Relaxed structures: CaCdH2O2F2

In CaCdH2O2F2, every Ca atom was replaced by Mg, Zn, Sr or Ba. Each began in the structure of CaCdH2O2F2, and the atoms and the lattice relaxed within its symmetry.

CaCdH2O2F2 (Pm), relaxed in r2SCAN+D3(BJ)-ATM:
{"group": "Pm", "cell": {"a": 4.853, "b": 3.49, "c": 5.532, "beta": 90.33}, "sites": [["Ca", "1b", 0.5044, 0.5, 0.2482], ["Cd", "1a", 0.993, 0, 0.7686], ["F", "1a", 0.7598, 0, 0.3984], ["F", "1b", 0.2507, 0.5, 0.5965], ["H", "1a", 0.0697, 0, 0.2235], ["H", "1b", 0.5637, 0.5, 0.7719], ["O", "1a", 0.2278, 0, 0.1163], ["O", "1b", 0.7253, 0.5, 0.8766]]}

MgCdH2O2F2 (Pm), relaxed in PBEsol:
{"group": "Pm", "cell": {"a": 4.704, "b": 3.225, "c": 5.295, "beta": 90.62}, "sites": [["Cd", "1a", 0.0014, 0, 0.7736], ["F", "1a", 0.2593, 0, 0.379], ["F", "1b", 0.7234, 0.5, 0.5741], ["H", "1a", 0.9253, 0, 0.2362], ["H", "1b", 0.4479, 0.5, 0.7731], ["Mg", "1b", 0.5032, 0.5, 0.2381], ["O", "1a", 0.7525, 0, 0.1282], ["O", "1b", 0.2924, 0.5, 0.8977]]}

MgCdH2O2F2 (Pm), relaxed in r2SCAN+D3(BJ)-ATM:
{"group": "Pm", "cell": {"a": 4.727, "b": 3.205, "c": 5.278, "beta": 90.42}, "sites": [["Cd", "1a", 0.0011, 0, 0.7678], ["F", "1a", 0.2661, 0, 0.3842], ["F", "1b", 0.7293, 0.5, 0.5686], ["H", "1a", 0.9189, 0, 0.2318], ["H", "1b", 0.4444, 0.5, 0.7801], ["Mg", "1b", 0.5033, 0.5, 0.2402], ["O", "1a", 0.7509, 0, 0.1248], ["O", "1b", 0.2917, 0.5, 0.9024]]}

ZnCdH2O2F2 (Pm), relaxed in PBEsol:
{"group": "Pm", "cell": {"a": 4.682, "b": 3.263, "c": 5.297, "beta": 90.35}, "sites": [["Cd", "1a", 0.0035, 0, 0.7693], ["F", "1a", 0.2473, 0, 0.3833], ["F", "1b", 0.7226, 0.5, 0.5839], ["H", "1a", 0.928, 0, 0.2409], ["H", "1b", 0.4468, 0.5, 0.7708], ["O", "1a", 0.7541, 0, 0.1314], ["O", "1b", 0.2905, 0.5, 0.8974], ["Zn", "1b", 0.5128, 0.5, 0.223]]}

ZnCdH2O2F2 (Pm), relaxed in r2SCAN+D3(BJ)-ATM:
{"group": "Pm", "cell": {"a": 4.715, "b": 3.246, "c": 5.286, "beta": 90.26}, "sites": [["Cd", "1a", 0.0027, 0, 0.765], ["F", "1a", 0.2563, 0, 0.3879], ["F", "1b", 0.7292, 0.5, 0.5783], ["H", "1a", 0.9211, 0, 0.2365], ["H", "1b", 0.4425, 0.5, 0.7766], ["O", "1a", 0.7535, 0, 0.1277], ["O", "1b", 0.29, 0.5, 0.9007], ["Zn", "1b", 0.5104, 0.5, 0.2273]]}

SrCdH2O2F2 (Pm), relaxed in PBEsol:
{"group": "Pm", "cell": {"a": 4.921, "b": 3.653, "c": 5.673, "beta": 90.99}, "sites": [["Cd", "1a", 0.9845, 0, 0.7734], ["F", "1a", 0.7847, 0, 0.4001], ["F", "1b", 0.2545, 0.5, 0.6179], ["H", "1a", 0.0581, 0, 0.2216], ["H", "1b", 0.5617, 0.5, 0.7648], ["O", "1a", 0.2126, 0, 0.1121], ["O", "1b", 0.7326, 0.5, 0.8606], ["Sr", "1b", 0.5057, 0.5, 0.2494]]}

SrCdH2O2F2 (Pm), relaxed in r2SCAN+D3(BJ)-ATM:
{"group": "Pm", "cell": {"a": 4.958, "b": 3.648, "c": 5.684, "beta": 90.82}, "sites": [["Cd", "1a", 0.9884, 0, 0.7692], ["F", "1a", 0.7795, 0, 0.4061], ["F", "1b", 0.2451, 0.5, 0.6143], ["H", "1a", 0.0616, 0, 0.2175], ["H", "1b", 0.5676, 0.5, 0.7688], ["O", "1a", 0.2124, 0, 0.1099], ["O", "1b", 0.7334, 0.5, 0.8625], ["Sr", "1b", 0.5066, 0.5, 0.2516]]}

BaCdH2O2F2 (Pm), unstable to distortion according to a learned potential, relaxed in PBEsol:
{"group": "Pm", "cell": {"a": 5.059, "b": 3.798, "c": 5.817, "beta": 91.54}, "sites": [["Ba", "1b", 0.5046, 0.5, 0.2516], ["Cd", "1a", 0.9772, 0, 0.7738], ["F", "1a", 0.8093, 0, 0.4074], ["F", "1b", 0.2539, 0.5, 0.6373], ["H", "1a", 0.0505, 0, 0.2163], ["H", "1b", 0.565, 0.5, 0.7628], ["O", "1a", 0.1949, 0, 0.1043], ["O", "1b", 0.739, 0.5, 0.8464]]}

BaCdH2O2F2 (Pm), unstable to distortion according to a learned potential, relaxed in r2SCAN+D3(BJ)-ATM:
{"group": "Pm", "cell": {"a": 5.095, "b": 3.783, "c": 5.864, "beta": 91.07}, "sites": [["Ba", "1b", 0.5066, 0.5, 0.2546], ["Cd", "1a", 0.9826, 0, 0.77], ["F", "1a", 0.8073, 0, 0.4138], ["F", "1b", 0.2431, 0.5, 0.6347], ["H", "1a", 0.0529, 0, 0.2104], ["H", "1b", 0.5697, 0.5, 0.7672], ["O", "1a", 0.1939, 0, 0.1008], ["O", "1b", 0.7383, 0.5, 0.8484]]}

SrCdH2O2F2 (Pm), held on the lattice of CaCdH2O2F2, relaxed in r2SCAN:
{"group": "Pm", "cell": {"a": 4.869, "b": 3.5, "c": 5.545, "beta": 90.33}, "sites": [["Cd", "1a", 0.9904, 0, 0.7724], ["F", "1a", 0.7932, 0, 0.4056], ["F", "1b", 0.2457, 0.5, 0.6119], ["H", "1a", 0.0629, 0, 0.2265], ["H", "1b", 0.5517, 0.5, 0.763], ["O", "1a", 0.2139, 0, 0.1126], ["O", "1b", 0.7215, 0.5, 0.8562], ["Sr", "1b", 0.5151, 0.5, 0.2517]]}

SrCdH2O2F2 (Pm), held on the lattice of CaCdH2O2F2, relaxed in PBEsol:
{"group": "Pm", "cell": {"a": 4.819, "b": 3.494, "c": 5.534, "beta": 90.38}, "sites": [["Cd", "1a", 0.9875, 0, 0.7761], ["F", "1a", 0.7979, 0, 0.4018], ["F", "1b", 0.2519, 0.5, 0.6139], ["H", "1a", 0.0603, 0, 0.2298], ["H", "1b", 0.5453, 0.5, 0.7596], ["O", "1a", 0.2158, 0, 0.1136], ["O", "1b", 0.7202, 0.5, 0.8553], ["Sr", "1b", 0.5155, 0.5, 0.2498]]}

SrCdH2O2F2 (Pm), held on the lattice of CaCdH2O2F2, relaxed in r2SCAN+D3(BJ)-ATM:
{"group": "Pm", "cell": {"a": 4.853, "b": 3.49, "c": 5.532, "beta": 90.33}, "sites": [["Cd", "1a", 0.9903, 0, 0.773], ["F", "1a", 0.7949, 0, 0.4056], ["F", "1b", 0.245, 0.5, 0.6111], ["H", "1a", 0.0638, 0, 0.2273], ["H", "1b", 0.5493, 0.5, 0.7627], ["O", "1a", 0.2148, 0, 0.1126], ["O", "1b", 0.72, 0.5, 0.8556], ["Sr", "1b", 0.5164, 0.5, 0.252]]}
